Relaxed structures from a DFT study of a single Al adatom on monolayer MoS2 under 1.5% of biaxial tension

They can include metastable forms and reference structures, such as a clean host or a free molecule. Learned potentials proposed many of the starting structures, and made any amorphous part.

A clean slab (16 Mo and 32 S atoms), relaxed in r2SCAN+rVV10:
48
Lattice="12.8799 0 0 6.44 11.1544 0 0 0 18.6" pbc="T T F"
S 1.61 0.929 2.015
S 4.83 0.929 2.015
S 8.05 0.929 2.015
S 11.27 0.929 2.015
S 3.22 3.718 2.015
S 6.44 3.718 2.015
S 9.66 3.718 2.015
S 12.88 3.718 2.015
S 4.83 6.507 2.015
S 8.05 6.507 2.015
S 11.27 6.507 2.015
S 14.49 6.507 2.015
S 6.44 9.295 2.015
S 9.66 9.295 2.015
S 12.88 9.295 2.015
S 16.1 9.295 2.015
Mo 0 0 3.555
Mo 3.22 0 3.555
Mo 6.44 0 3.555
Mo 9.66 0 3.555
Mo 1.61 2.789 3.555
Mo 4.83 2.789 3.555
Mo 8.05 2.789 3.555
Mo 11.27 2.789 3.555
Mo 3.22 5.577 3.555
Mo 6.44 5.577 3.555
Mo 9.66 5.577 3.555
Mo 12.88 5.577 3.555
Mo 4.83 8.366 3.555
Mo 8.05 8.366 3.555
Mo 11.27 8.366 3.555
Mo 14.49 8.366 3.555
S 1.61 0.929 5.096
S 4.83 0.929 5.096
S 8.05 0.929 5.096
S 11.27 0.929 5.096
S 3.22 3.718 5.096
S 6.44 3.718 5.096
S 9.66 3.718 5.096
S 12.88 3.718 5.096
S 4.83 6.507 5.096
S 8.05 6.507 5.096
S 11.27 6.507 5.096
S 14.49 6.507 5.096
S 6.44 9.295 5.096
S 9.66 9.295 5.096
S 12.88 9.295 5.096
S 16.1 9.295 5.096

A clean slab (16 Mo and 32 S atoms), relaxed in rev-vdW-DF2:
48
Lattice="12.8705 0 0 6.4353 11.1462 0 0 0 18.5864" pbc="T T F"
S 1.609 0.929 2.001
S 4.827 0.929 2.001
S 8.044 0.929 2.001
S 11.262 0.929 2.001
S 3.218 3.715 2.001
S 6.435 3.715 2.001
S 9.653 3.715 2.001
S 12.871 3.715 2.001
S 4.827 6.502 2.001
S 8.044 6.502 2.001
S 11.262 6.502 2.001
S 14.479 6.502 2.001
S 6.435 9.289 2.001
S 9.653 9.289 2.001
S 12.871 9.289 2.001
S 16.088 9.289 2.001
Mo 0 0 3.553
Mo 3.218 0 3.553
Mo 6.435 0 3.553
Mo 9.653 0 3.553
Mo 1.609 2.787 3.553
Mo 4.827 2.787 3.553
Mo 8.044 2.787 3.553
Mo 11.262 2.787 3.553
Mo 3.218 5.573 3.553
Mo 6.435 5.573 3.553
Mo 9.653 5.573 3.553
Mo 12.871 5.573 3.553
Mo 4.827 8.36 3.553
Mo 8.044 8.36 3.553
Mo 11.262 8.36 3.553
Mo 14.479 8.36 3.553
S 1.609 0.929 5.105
S 4.827 0.929 5.105
S 8.044 0.929 5.105
S 11.262 0.929 5.105
S 3.218 3.715 5.105
S 6.435 3.715 5.105
S 9.653 3.715 5.105
S 12.871 3.715 5.105
S 4.827 6.502 5.105
S 8.044 6.502 5.105
S 11.262 6.502 5.105
S 14.479 6.502 5.105
S 6.435 9.289 5.105
S 9.653 9.289 5.105
S 12.871 9.289 5.105
S 16.088 9.289 5.105

A clean slab (16 Mo and 32 S atoms), relaxed in PBEsol:
48
Lattice="12.7517 0 0 6.3758 11.0433 0 0 0 18.4147" pbc="T T F"
S 1.594 0.92 1.978
S 4.782 0.92 1.978
S 7.97 0.92 1.978
S 11.158 0.92 1.978
S 3.188 3.681 1.978
S 6.376 3.681 1.978
S 9.564 3.681 1.978
S 12.752 3.681 1.978
S 4.782 6.442 1.978
S 7.97 6.442 1.978
S 11.158 6.442 1.978
S 14.346 6.442 1.978
S 6.376 9.203 1.978
S 9.564 9.203 1.978
S 12.752 9.203 1.978
S 15.94 9.203 1.978
Mo 0 0 3.52
Mo 3.188 0 3.52
Mo 6.376 0 3.52
Mo 9.564 0 3.52
Mo 1.594 2.761 3.52
Mo 4.782 2.761 3.52
Mo 7.97 2.761 3.52
Mo 11.158 2.761 3.52
Mo 3.188 5.522 3.52
Mo 6.376 5.522 3.52
Mo 9.564 5.522 3.52
Mo 12.752 5.522 3.52
Mo 4.782 8.282 3.52
Mo 7.97 8.282 3.52
Mo 11.158 8.282 3.52
Mo 14.346 8.282 3.52
S 1.594 0.92 5.062
S 4.782 0.92 5.062
S 7.97 0.92 5.062
S 11.158 0.92 5.062
S 3.188 3.681 5.062
S 6.376 3.681 5.062
S 9.564 3.681 5.062
S 12.752 3.681 5.062
S 4.782 6.442 5.062
S 7.97 6.442 5.062
S 11.158 6.442 5.062
S 14.346 6.442 5.062
S 6.376 9.203 5.062
S 9.564 9.203 5.062
S 12.752 9.203 5.062
S 15.94 9.203 5.062
